Relaxed structures: P4/nmm LiOH(001) on Pmc21 ScAlN2(010) [wurtzite (10-10)]

4 cells of LiOH(001) on 3 of ScAlN2(010), with [110] along [001]; the film is strained by +0.5% and −0.4% in the plane and +0.2% along its normal. The learned potential PET-MAD placed the film on the substrate, for up to three pairs of terminations. DFT then relaxed up to 6 Å on each side of the interface, with the rest of the substrate held and the rest of the film rigid, and the same atoms of each slab alone.

The interface (24 Al, 40 H, 40 Li, 48 N, 40 O and 24 Sc atoms), relaxed in r2SCAN+rVV10:
216
Lattice="0 4.9339 0 -9.9652 0 0 0 0 56" pbc="T T F"
N -6.65 2.862 6.828
N -3.328 2.862 6.828
N -0.006 2.862 6.828
Sc -6.649 4.903 6.803
Sc -3.328 4.903 6.803
Sc -0.006 4.903 6.803
Al -8.311 2.433 7.665
Al -4.989 2.433 7.665
Al -1.668 2.433 7.665
N -8.311 0.511 7.81
N -4.989 0.511 7.81
N -1.667 0.511 7.81
N -8.31 2.97 9.48
N -4.988 2.97 9.48
N -1.666 2.97 9.48
Al -8.309 4.844 9.6
Al -4.988 4.844 9.6
Al -1.666 4.844 9.6
N -6.648 0.309 10.505
N -3.326 0.309 10.505
N -0.005 0.309 10.505
Sc -6.647 2.473 10.552
Sc -3.325 2.473 10.552
Sc -0.004 2.473 10.552
Sc -6.644 0.003 12.621
Sc -3.322 0.003 12.621
Sc 0 0.003 12.621
N -6.644 2.775 12.669
N -3.322 2.775 12.669
N 0 2.775 12.669
Al -8.304 2.375 13.596
Al -4.983 2.375 13.596
Al -1.661 2.375 13.596
N -8.304 0.497 13.715
N -4.983 0.497 13.715
N -1.661 0.497 13.715
N -8.304 2.964 15.367
N -4.983 2.964 15.367
N -1.661 2.964 15.367
Al -8.304 4.842 15.486
Al -4.983 4.842 15.486
Al -1.661 4.842 15.486
N -6.644 0.308 16.413
N -3.322 0.308 16.413
N 0 0.308 16.413
Sc -6.644 2.47 16.461
Sc -3.322 2.47 16.461
Sc 0 2.47 16.461
Sc -6.644 0.003 18.537
Sc -3.322 0.003 18.537
Sc 0 0.003 18.537
N -6.644 2.775 18.584
N -3.322 2.775 18.584
N 0 2.775 18.584
Al -8.304 2.375 19.512
Al -4.983 2.375 19.512
Al -1.661 2.375 19.512
N -8.304 0.497 19.631
N -4.983 0.497 19.631
N -1.661 0.497 19.631
N -8.304 2.964 21.283
N -4.983 2.964 21.283
N -1.661 2.964 21.283
Al -8.304 4.842 21.402
Al -4.983 4.842 21.402
Al -1.661 4.842 21.402
N -6.644 0.308 22.329
N -3.322 0.308 22.329
N 0 0.308 22.329
Sc -6.644 2.47 22.377
Sc -3.322 2.47 22.377
Sc 0 2.47 22.377
Sc -6.624 0.002 24.426
Sc -3.338 0.002 24.426
Sc -9.964 4.923 24.419
N -9.964 2.772 24.497
N -6.625 2.789 24.503
N -3.337 2.789 24.503
Al -8.287 2.365 25.429
Al -1.676 2.365 25.429
N -8.292 0.484 25.472
N -4.981 0.521 25.53
N -1.67 0.484 25.472
Al -4.981 2.401 25.497
N -8.265 2.92 27.211
N -1.698 2.921 27.211
Al -8.28 4.803 27.204
Al -1.682 4.804 27.204
N -4.982 2.996 27.306
Al -4.981 4.862 27.259
N -9.963 0.21 27.995
N -6.661 0.41 28.107
N -3.302 0.411 28.106
Sc 0.001 2.501 28.353
Sc -6.681 2.587 28.483
Sc -3.283 2.587 28.482
H 0 0.358 29.011
H -6.796 4.905 29.033
H -3.171 4.907 29.033
H -4.994 0.862 29.549
O -0.005 1.687 30.188
O -7.289 3.528 30.179
O -2.685 3.529 30.181
O -4.988 1.408 30.341
Li -8.73 0.204 30.907
Li -1.251 0.199 30.905
Li -8.692 2.645 31.194
Li -1.283 2.643 31.195
Li -6.28 4.87 31.232
Li -3.699 4.871 31.23
Li -6.24 2.471 31.361
Li -3.736 2.472 31.361
O -0.006 3.98 31.848
O -7.514 1.219 31.997
O -2.464 1.218 31.996
O -4.989 3.736 32.116
H -0.007 4.274 32.765
H -7.637 1.023 32.93
H -2.341 1.022 32.929
H -4.989 3.852 33.069
H -4.989 1.328 33.457
H -0.007 1.436 33.464
H -7.5 3.688 33.459
H -2.482 3.688 33.459
O -4.99 1.3 34.417
O -0.007 1.3 34.417
O -7.481 3.767 34.417
O -2.498 3.767 34.417
Li -8.727 0.066 35.258
Li -6.236 0.066 35.259
Li -3.745 0.066 35.258
Li -1.253 0.066 35.259
Li -8.727 2.533 35.259
Li -6.236 2.533 35.258
Li -3.744 2.533 35.259
Li -1.253 2.533 35.258
O -7.481 1.3 36.1
O -2.499 1.3 36.1
O -4.99 3.767 36.1
O -0.007 3.767 36.1
H -7.482 1.302 37.064
H -2.499 1.302 37.064
H -4.99 3.768 37.064
H -0.008 3.768 37.064
H -4.988 1.301 37.546
H -0.006 1.301 37.546
H -7.48 3.768 37.546
H -2.497 3.768 37.546
O -4.99 1.3 38.51
O -0.007 1.3 38.51
O -7.481 3.767 38.51
O -2.498 3.767 38.51
Li -8.727 0.066 39.352
Li -6.236 0.066 39.352
Li -3.745 0.066 39.352
Li -1.253 0.066 39.352
Li -8.727 2.533 39.352
Li -6.236 2.533 39.352
Li -3.744 2.533 39.352
Li -1.253 2.533 39.352
O -7.481 1.3 40.194
O -2.499 1.3 40.194
O -4.99 3.767 40.194
O -0.007 3.767 40.194
H -7.482 1.302 41.158
H -2.499 1.302 41.158
H -4.99 3.768 41.158
H -0.008 3.768 41.158
H -4.988 1.301 41.64
H -0.006 1.301 41.64
H -7.48 3.768 41.64
H -2.497 3.768 41.64
O -4.99 1.3 42.604
O -0.007 1.3 42.604
O -7.481 3.767 42.604
O -2.498 3.767 42.604
Li -8.727 0.066 43.445
Li -6.236 0.066 43.446
Li -3.745 0.066 43.445
Li -1.253 0.066 43.446
Li -8.727 2.533 43.446
Li -6.236 2.533 43.445
Li -3.744 2.533 43.446
Li -1.253 2.533 43.445
O -7.481 1.3 44.287
O -2.499 1.3 44.287
O -4.99 3.767 44.287
O -0.007 3.767 44.287
H -7.487 1.3 45.246
H -2.504 1.3 45.246
H -4.996 3.767 45.246
H -0.013 3.767 45.246
H -5.01 1.272 45.717
H -0.027 1.272 45.717
H -7.501 3.739 45.717
H -2.519 3.739 45.717
O -5.001 1.277 46.677
O -0.018 1.277 46.677
O -7.492 3.744 46.677
O -2.509 3.744 46.677
Li -8.739 0.044 47.52
Li -6.25 0.043 47.521
Li -3.757 0.044 47.52
Li -1.267 0.043 47.521
Li -8.741 2.51 47.521
Li -6.248 2.511 47.52
Li -3.759 2.51 47.521
Li -1.265 2.511 47.52
O -7.494 1.276 48.361
O -2.511 1.276 48.361
O -5.003 3.743 48.361
O -0.02 3.743 48.361
H -7.494 1.273 49.317
H -2.511 1.273 49.317
H -5.003 3.74 49.317
H -0.02 3.74 49.317

The strained slab of P4/nmm LiOH(001) alone (40 H, 40 Li and 40 O atoms), relaxed in r2SCAN+rVV10:
120
Lattice="0 4.9339 0 -9.9652 0 0 0 0 33.6" pbc="T T F"
H -4.986 1.293 6.831
H -0.003 1.293 6.831
H -7.477 3.76 6.831
H -2.494 3.76 6.831
O -4.985 1.297 7.787
O -0.002 1.297 7.787
O -7.476 3.764 7.787
O -2.494 3.764 7.787
Li -8.723 0.064 8.626
Li -6.232 0.064 8.627
Li -3.74 0.064 8.626
Li -1.249 0.064 8.627
Li -8.723 2.531 8.627
Li -6.231 2.531 8.626
Li -3.74 2.531 8.627
Li -1.249 2.531 8.626
O -7.476 1.297 9.469
O -2.493 1.297 9.469
O -4.984 3.764 9.469
O -0.002 3.764 9.469
H -7.485 1.293 10.428
H -2.502 1.293 10.428
H -4.993 3.76 10.428
H -0.011 3.76 10.428
H -4.991 1.302 10.909
H -0.009 1.302 10.909
H -7.482 3.769 10.909
H -2.5 3.769 10.909
O -4.986 1.303 11.869
O -0.003 1.303 11.869
O -7.477 3.77 11.869
O -2.494 3.77 11.869
Li -8.723 0.069 12.71
Li -6.232 0.069 12.711
Li -3.74 0.069 12.71
Li -1.249 0.069 12.711
Li -8.723 2.536 12.711
Li -6.232 2.536 12.71
Li -3.74 2.536 12.711
Li -1.249 2.536 12.71
O -7.477 1.303 13.553
O -2.494 1.303 13.553
O -4.986 3.77 13.553
O -0.003 3.77 13.553
H -7.478 1.304 14.516
H -2.495 1.304 14.516
H -4.986 3.771 14.516
H -0.004 3.771 14.516
H -4.984 1.304 14.998
H -0.001 1.304 14.998
H -7.475 3.771 14.998
H -2.493 3.771 14.998
O -4.986 1.303 15.962
O -0.003 1.303 15.962
O -7.477 3.77 15.962
O -2.494 3.77 15.962
Li -8.723 0.069 16.804
Li -6.232 0.069 16.805
Li -3.74 0.069 16.804
Li -1.249 0.069 16.805
Li -8.723 2.536 16.805
Li -6.232 2.536 16.804
Li -3.74 2.536 16.805
Li -1.249 2.536 16.804
O -7.477 1.303 17.646
O -2.494 1.303 17.646
O -4.986 3.77 17.646
O -0.003 3.77 17.646
H -7.478 1.304 18.61
H -2.495 1.304 18.61
H -4.986 3.771 18.61
H -0.004 3.771 18.61
H -4.984 1.304 19.092
H -0.001 1.304 19.092
H -7.475 3.771 19.092
H -2.493 3.771 19.092
O -4.986 1.303 20.056
O -0.003 1.303 20.056
O -7.477 3.77 20.056
O -2.494 3.77 20.056
Li -8.723 0.069 20.898
Li -6.232 0.069 20.898
Li -3.74 0.069 20.898
Li -1.249 0.069 20.898
Li -8.723 2.536 20.898
Li -6.232 2.536 20.898
Li -3.74 2.536 20.898
Li -1.249 2.536 20.898
O -7.477 1.303 21.739
O -2.494 1.303 21.739
O -4.986 3.77 21.739
O -0.003 3.77 21.739
H -7.483 1.303 22.698
H -2.5 1.303 22.698
H -4.992 3.769 22.698
H -0.009 3.769 22.698
H -5.006 1.275 23.169
H -0.023 1.275 23.169
H -7.497 3.742 23.169
H -2.514 3.742 23.169
O -4.996 1.28 24.129
O -0.014 1.28 24.129
O -7.488 3.747 24.129
O -2.505 3.747 24.129
Li -8.735 0.047 24.972
Li -6.246 0.046 24.973
Li -3.753 0.047 24.972
Li -1.263 0.046 24.973
Li -8.737 2.513 24.973
Li -6.244 2.514 24.972
Li -3.754 2.513 24.973
Li -1.261 2.514 24.972
O -7.49 1.279 25.813
O -2.507 1.279 25.813
O -4.998 3.746 25.813
O -0.016 3.746 25.813
H -7.49 1.276 26.769
H -2.507 1.276 26.769
H -4.998 3.743 26.769
H -0.016 3.743 26.769
